Relaxed surfaces of ZnAgGaSe3 (I-42d)

Miller indices refer to the conventional cell with roughly a = 5.9 Å, c = 33.9 Å. A slab's termination, or an adsorbate's site, needn't be the most stable one. Unless it was free, the lattice is the bulk crystal's, which may come from another functional.

A (110) slab with CO added as an adsorbate (12 Ag, 1 C, 12 Ga, 1 O, 36 Se and 12 Zn atoms), relaxed in r2SCAN with the first 36 atoms held:
74
Lattice="8.3079 0 0 -4.1539 16.7746 0 0 0 25.0898" pbc="T T F"
Se 4.391 4.141 5.446
Se -0.056 9.449 5.568
Se 4.263 15.529 6.018
Se -0.229 15.393 6.053
Se -0.039 4.412 6.177
Se 4.119 9.69 6.22
Ag 2.31 3.232 6.607
Ga 6.206 3.285 6.565
Ag 2.059 14.377 6.645
Zn -1.964 8.638 6.713
Zn 1.892 8.691 6.663
Ga -2.192 14.324 6.74
Ag 4.201 5.288 7.779
Ag 0.05 10.686 7.843
Se 6.192 1.354 7.952
Zn 8.283 0.005 8.102
Se -2.112 12.354 8.052
Zn -0.036 16.751 8.053
Ga 4.112 11.077 8.186
Ga 0.075 5.596 8.267
Se 2.08 6.94 8.302
Se 2.086 12.398 8.322
Se 2.072 1.337 8.368
Se 6.315 6.886 8.391
Ag -2.053 13.991 10.13
Se 0.152 15.412 10.143
Ag 6.183 2.728 10.206
Se 0.086 4.162 10.239
Se 4.186 9.683 10.185
Se 4.001 15.36 10.16
Ga 2.069 2.762 10.333
Se 4.015 4.212 10.287
Se -0.015 9.66 10.339
Ga 2.052 13.9 10.252
Zn 2.109 8.327 10.362
Zn 6.223 8.305 10.391
Se 2.062 1.27 12.248
Zn 0.03 16.711 12.227
Zn 4.144 16.691 12.2
Ga 4.132 5.526 12.334
Ga -0.013 11.137 12.267
Se 1.934 12.594 12.304
Se 6.259 1.294 12.402
Se 2.227 7.022 12.437
Se 6.088 6.965 12.416
Ag 4.1 11.096 12.396
Se -1.996 12.544 12.353
Ag 0.029 5.58 12.471
Se -0.011 9.7 14.229
Se 4.234 15.279 14.205
Se 4.187 4.054 14.277
Ga -2.006 13.983 14.319
Se 0.002 15.324 14.288
Ga 6.187 2.702 14.385
Se -0.027 3.952 14.545
Zn 2.047 8.342 14.529
Zn 6.19 8.36 14.479
Se 4.114 9.723 14.649
Ag 2.169 2.312 14.729
Ag 2.121 13.649 14.81
Zn 0.104 0.264 15.873
Zn 3.972 0.312 15.911
Ga -0.121 5.928 15.858
Ag 0.236 11.603 15.978
Ga 4.135 11.66 16.026
Se 6.187 1.326 16.365
Se -2.115 12.797 16.407
Ag 4.13 5.458 16.531
Se 1.883 6.94 16.488
Se 6.279 7.066 16.525
Se 2.024 1.076 17.01
Se 2.319 12.515 17.148
C 4.083 4.315 18.306
O 4.024 3.872 19.342

A (110) slab with CO added as an adsorbate (12 Ag, 1 C, 12 Ga, 1 O, 36 Se and 12 Zn atoms), relaxed in r2SCAN with the first 36 atoms held:
74
Lattice="8.3079 0 0 -4.1539 16.7746 0 0 0 25.0898" pbc="T T F"
Se 4.391 4.141 5.446
Se -0.056 9.449 5.568
Se 4.263 15.529 6.018
Se -0.229 15.393 6.053
Se -0.039 4.412 6.177
Se 4.119 9.69 6.22
Ag 2.31 3.232 6.607
Ga 6.206 3.285 6.565
Ag 2.059 14.377 6.645
Zn -1.964 8.638 6.713
Zn 1.892 8.691 6.663
Ga -2.192 14.324 6.74
Ag 4.201 5.288 7.779
Ag 0.05 10.686 7.843
Se 6.192 1.354 7.952
Zn 8.283 0.005 8.102
Se -2.112 12.354 8.052
Zn -0.036 16.751 8.053
Ga 4.112 11.077 8.186
Ga 0.075 5.596 8.267
Se 2.08 6.94 8.302
Se 2.086 12.398 8.322
Se 2.072 1.337 8.368
Se 6.315 6.886 8.391
Ag -2.053 13.991 10.13
Se 0.152 15.412 10.143
Ag 6.183 2.728 10.206
Se 0.086 4.162 10.239
Se 4.186 9.683 10.185
Se 4.001 15.36 10.16
Ga 2.069 2.762 10.333
Se 4.015 4.212 10.287
Se -0.015 9.66 10.339
Ga 2.052 13.9 10.252
Zn 2.109 8.327 10.362
Zn 6.223 8.305 10.391
Se 2.064 1.271 12.246
Zn 0.032 16.711 12.229
Zn 4.145 16.701 12.201
Ga 4.135 5.513 12.337
Ga -0.016 11.148 12.252
Se -2.002 12.542 12.348
Se 1.929 12.595 12.298
Se 6.261 1.294 12.406
Se 2.228 7.022 12.446
Se 6.086 6.972 12.427
Ag 4.092 11.101 12.386
Ag 0.027 5.577 12.479
Se -0.012 9.727 14.22
Se 4.224 15.268 14.186
Se 4.179 4.013 14.26
Ga -2.021 13.991 14.305
Se -0.015 15.33 14.296
Ga 6.197 2.676 14.41
Zn 2.031 8.356 14.534
Zn 6.206 8.385 14.483
Se -0.029 3.952 14.561
Se 4.11 9.736 14.644
Ag 2.153 2.294 14.733
Ag 2.109 13.663 14.793
Ga -0.122 5.933 15.848
Zn 3.921 0.321 15.925
Ag 4.125 5.983 15.94
Ag 0.191 11.632 15.967
Ga 4.114 11.674 16.008
Zn 0.003 0.007 16.105
Se 6.14 1.299 16.377
Se -2.148 12.824 16.413
Se 1.838 7.008 16.537
Se 6.333 7.143 16.57
Se 1.972 1.084 16.999
Se 2.29 12.515 17.133
C 3.917 15.518 17.891
O 4.015 15.243 18.978

A (110) slab (12 Ag, 12 Ga, 36 Se and 12 Zn atoms), relaxed in r2SCAN with the first 36 atoms held:
72
Lattice="8.3079 0 0 -4.1539 16.7746 0 0 0 25.0898" pbc="T T F"
Se 4.391 4.141 5.446
Se -0.056 9.449 5.568
Se 4.263 15.529 6.018
Se -0.229 15.393 6.053
Se -0.039 4.412 6.177
Se 4.119 9.69 6.22
Ag 2.31 3.232 6.607
Ga 6.206 3.285 6.565
Ag 2.059 14.377 6.645
Zn -1.964 8.638 6.713
Zn 1.892 8.691 6.663
Ga -2.192 14.324 6.74
Ag 4.201 5.288 7.779
Ag 0.05 10.686 7.843
Se 6.192 1.354 7.952
Zn 8.283 0.005 8.102
Se -2.112 12.354 8.052
Zn -0.036 16.751 8.053
Ga 4.112 11.077 8.186
Ga 0.075 5.596 8.267
Se 2.08 6.94 8.302
Se 2.086 12.398 8.322
Se 2.072 1.337 8.368
Se 6.315 6.886 8.391
Ag -2.053 13.991 10.13
Se 0.152 15.412 10.143
Ag 6.183 2.728 10.206
Se 0.086 4.162 10.239
Se 4.186 9.683 10.185
Se 4.001 15.36 10.16
Ga 2.069 2.762 10.333
Se 4.015 4.212 10.287
Se -0.015 9.66 10.339
Ga 2.052 13.9 10.252
Zn 2.109 8.327 10.362
Zn 6.223 8.305 10.391
Se 2.059 1.271 12.249
Zn 0.029 16.712 12.231
Zn 4.143 16.69 12.2
Ga 4.131 5.515 12.336
Ga -0.012 11.148 12.257
Se 1.935 12.598 12.302
Se 6.261 1.294 12.404
Se 2.23 7.024 12.447
Se 6.082 6.97 12.428
Ag 4.102 11.101 12.393
Se -1.995 12.546 12.35
Ag 0.027 5.591 12.465
Se -0.007 9.715 14.216
Se 4.235 15.272 14.199
Se 4.161 4.002 14.261
Ga -2.005 13.983 14.318
Se 0.003 15.322 14.287
Ga 6.188 2.684 14.403
Se -0.035 3.961 14.543
Zn 2.041 8.355 14.539
Zn 6.202 8.384 14.488
Se 4.114 9.737 14.646
Ag 2.123 2.275 14.753
Ag 2.125 13.655 14.811
Zn 0.104 0.245 15.881
Zn 3.97 0.294 15.928
Ga -0.118 5.93 15.856
Ag 4.129 5.974 15.935
Ag 0.233 11.601 15.98
Ga 4.129 11.676 16.024
Se 6.19 1.304 16.371
Se -2.116 12.8 16.407
Se 1.846 6.998 16.542
Se 6.333 7.133 16.574
Se 2.019 1.043 17.03
Se 2.31 12.521 17.149

A (110) slab (12 Ag, 12 Ga, 36 Se and 12 Zn atoms), relaxed in HSE06+D4 with the first 36 atoms held:
72
Lattice="8.3079 0 0 -4.1539 16.7746 0 0 0 25.0898" pbc="T T F"
Se 4.391 4.141 5.446
Se -0.056 9.449 5.568
Se 4.263 15.529 6.018
Se -0.229 15.393 6.053
Se -0.039 4.412 6.177
Se 4.119 9.69 6.22
Ag 2.31 3.232 6.607
Ga 6.206 3.285 6.565
Ag 2.059 14.377 6.645
Zn -1.964 8.638 6.713
Zn 1.892 8.691 6.663
Ga -2.192 14.324 6.74
Ag 4.201 5.288 7.779
Ag 0.05 10.686 7.843
Se 6.192 1.354 7.952
Zn 8.283 0.005 8.102
Se -2.112 12.354 8.052
Zn -0.036 16.751 8.053
Ga 4.112 11.077 8.186
Ga 0.075 5.596 8.267
Se 2.08 6.94 8.302
Se 2.086 12.398 8.322
Se 2.072 1.337 8.368
Se 6.315 6.886 8.391
Ag -2.053 13.991 10.13
Se 0.152 15.412 10.143
Ag 6.183 2.728 10.206
Se 0.086 4.162 10.239
Se 4.186 9.683 10.185
Se 4.001 15.36 10.16
Ga 2.069 2.762 10.333
Se 4.015 4.212 10.287
Se -0.015 9.66 10.339
Ga 2.052 13.9 10.252
Zn 2.109 8.327 10.362
Zn 6.223 8.305 10.391
Se 2.062 1.28 12.229
Ga -0.008 11.158 12.223
Zn 0.029 16.733 12.196
Zn 4.146 16.713 12.166
Ga 4.134 5.519 12.307
Ag 4.104 11.137 12.337
Se -1.987 12.543 12.315
Se 1.931 12.595 12.277
Se 6.261 1.298 12.374
Ag 0.035 5.623 12.408
Se 2.241 7.017 12.423
Se 6.082 6.956 12.401
Se 4.244 15.269 14.137
Se 4.173 4.016 14.211
Se -0.003 9.718 14.16
Se -0.011 15.33 14.231
Ga 6.188 2.704 14.341
Ga -2.005 13.991 14.255
Zn 6.21 8.4 14.429
Se -0.055 3.985 14.465
Zn 2.048 8.377 14.488
Se 4.125 9.741 14.562
Ag 2.108 2.375 14.669
Ag 2.107 13.73 14.726
Zn 0.104 0.243 15.816
Ga -0.122 5.95 15.772
Zn 3.972 0.303 15.873
Ag 4.131 5.957 15.908
Ag 0.185 11.579 15.935
Ga 4.131 11.674 15.928
Se 6.196 1.315 16.298
Se -2.132 12.814 16.339
Se 1.841 7.003 16.473
Se 6.335 7.143 16.508
Se 2.016 1.102 16.924
Se 2.3 12.523 17.017

A (110) slab with CO added as an adsorbate (12 Ag, 1 C, 12 Ga, 1 O, 36 Se and 12 Zn atoms), relaxed in HSE06+D4 with the first 36 atoms held:
74
Lattice="8.3079 0 0 -4.1539 16.7746 0 0 0 25.0898" pbc="T T F"
Se 4.391 4.141 5.446
Se -0.056 9.449 5.568
Se 4.263 15.529 6.018
Se -0.229 15.393 6.053
Se -0.039 4.412 6.177
Se 4.119 9.69 6.22
Ag 2.31 3.232 6.607
Ga 6.206 3.285 6.565
Ag 2.059 14.377 6.645
Zn -1.964 8.638 6.713
Zn 1.892 8.691 6.663
Ga -2.192 14.324 6.74
Ag 4.201 5.288 7.779
Ag 0.05 10.686 7.843
Se 6.192 1.354 7.952
Zn 8.283 0.005 8.102
Se -2.112 12.354 8.052
Zn -0.036 16.751 8.053
Ga 4.112 11.077 8.186
Ga 0.075 5.596 8.267
Se 2.08 6.94 8.302
Se 2.086 12.398 8.322
Se 2.072 1.337 8.368
Se 6.315 6.886 8.391
Ag -2.053 13.991 10.13
Se 0.152 15.412 10.143
Ag 6.183 2.728 10.206
Se 0.086 4.162 10.239
Se 4.186 9.683 10.185
Se 4.001 15.36 10.16
Ga 2.069 2.762 10.333
Se 4.015 4.212 10.287
Se -0.015 9.66 10.339
Ga 2.052 13.9 10.252
Zn 2.109 8.327 10.362
Zn 6.223 8.305 10.391
Se 2.066 1.277 12.223
Ga -0.012 11.158 12.22
Zn 0.03 16.729 12.2
Zn 4.148 16.721 12.169
Ga 4.135 5.519 12.308
Ag 4.098 11.134 12.338
Se -1.993 12.54 12.315
Se 1.929 12.592 12.274
Se 6.26 1.297 12.376
Ag 0.03 5.612 12.416
Se 2.235 7.014 12.422
Se 6.081 6.959 12.401
Se 4.242 15.271 14.127
Se 4.179 4.014 14.207
Se -0.011 9.723 14.162
Ga -2.014 14 14.244
Se -0.02 15.336 14.243
Ga 6.195 2.696 14.348
Zn 6.205 8.398 14.427
Se -0.047 3.974 14.475
Zn 2.035 8.371 14.484
Se 4.114 9.739 14.564
Ag 2.118 2.365 14.656
Ag 2.11 13.745 14.706
Ga -0.128 5.94 15.774
Zn 3.945 0.318 15.883
Ag 4.123 5.956 15.902
Ag 0.165 11.599 15.918
Ga 4.121 11.672 15.919
Zn 0.031 0.057 16
Se 6.163 1.316 16.305
Se -2.15 12.825 16.338
Se 1.834 7.002 16.471
Se 6.329 7.142 16.504
Se 1.989 1.123 16.911
Se 2.287 12.532 17.003
C 3.934 15.475 17.847
O 4.026 15.139 18.911

A (110) slab with CO added as an adsorbate (12 Ag, 1 C, 12 Ga, 1 O, 36 Se and 12 Zn atoms), relaxed in HSE06+D4 with the first 36 atoms held:
74
Lattice="8.3079 0 0 -4.1539 16.7746 0 0 0 25.0898" pbc="T T F"
Se 4.391 4.141 5.446
Se -0.056 9.449 5.568
Se 4.263 15.529 6.018
Se -0.229 15.393 6.053
Se -0.039 4.412 6.177
Se 4.119 9.69 6.22
Ag 2.31 3.232 6.607
Ga 6.206 3.285 6.565
Ag 2.059 14.377 6.645
Zn -1.964 8.638 6.713
Zn 1.892 8.691 6.663
Ga -2.192 14.324 6.74
Ag 4.201 5.288 7.779
Ag 0.05 10.686 7.843
Se 6.192 1.354 7.952
Zn 8.283 0.005 8.102
Se -2.112 12.354 8.052
Zn -0.036 16.751 8.053
Ga 4.112 11.077 8.186
Ga 0.075 5.596 8.267
Se 2.08 6.94 8.302
Se 2.086 12.398 8.322
Se 2.072 1.337 8.368
Se 6.315 6.886 8.391
Ag -2.053 13.991 10.13
Se 0.152 15.412 10.143
Ag 6.183 2.728 10.206
Se 0.086 4.162 10.239
Se 4.186 9.683 10.185
Se 4.001 15.36 10.16
Ga 2.069 2.762 10.333
Se 4.015 4.212 10.287
Se -0.015 9.66 10.339
Ga 2.052 13.9 10.252
Zn 2.109 8.327 10.362
Zn 6.223 8.305 10.391
Se 2.062 1.277 12.226
Ga -0.01 11.148 12.234
Zn 0.026 16.73 12.196
Zn 4.148 16.71 12.169
Ga 4.134 5.534 12.302
Ag 4.104 11.128 12.346
Se -1.989 12.542 12.318
Se 1.932 12.59 12.276
Se 6.259 1.294 12.372
Ag 0.034 5.61 12.414
Se 2.234 7.014 12.416
Se 6.086 6.955 12.393
Se 4.186 4.051 14.21
Se -0.011 9.698 14.166
Se -0.009 15.329 14.234
Se 4.248 15.28 14.15
Ga 6.184 2.719 14.322
Ga -2.005 13.989 14.259
Zn 6.191 8.377 14.426
Se -0.048 3.974 14.472
Zn 2.049 8.356 14.485
Se 4.116 9.729 14.569
Ag 2.138 2.389 14.653
Ag 2.116 13.729 14.718
Zn 0.105 0.265 15.816
Ga -0.129 5.939 15.788
Zn 3.975 0.306 15.866
Ag 0.201 11.565 15.933
Ga 4.134 11.66 15.934
Se 6.189 1.336 16.292
Se -2.123 12.798 16.336
Ag 4.127 5.528 16.388
Se 1.871 6.946 16.435
Se 6.285 7.085 16.471
Se 2.024 1.12 16.92
Se 2.307 12.529 17.017
C 4.143 4.189 18.127
O 4.163 3.611 19.087
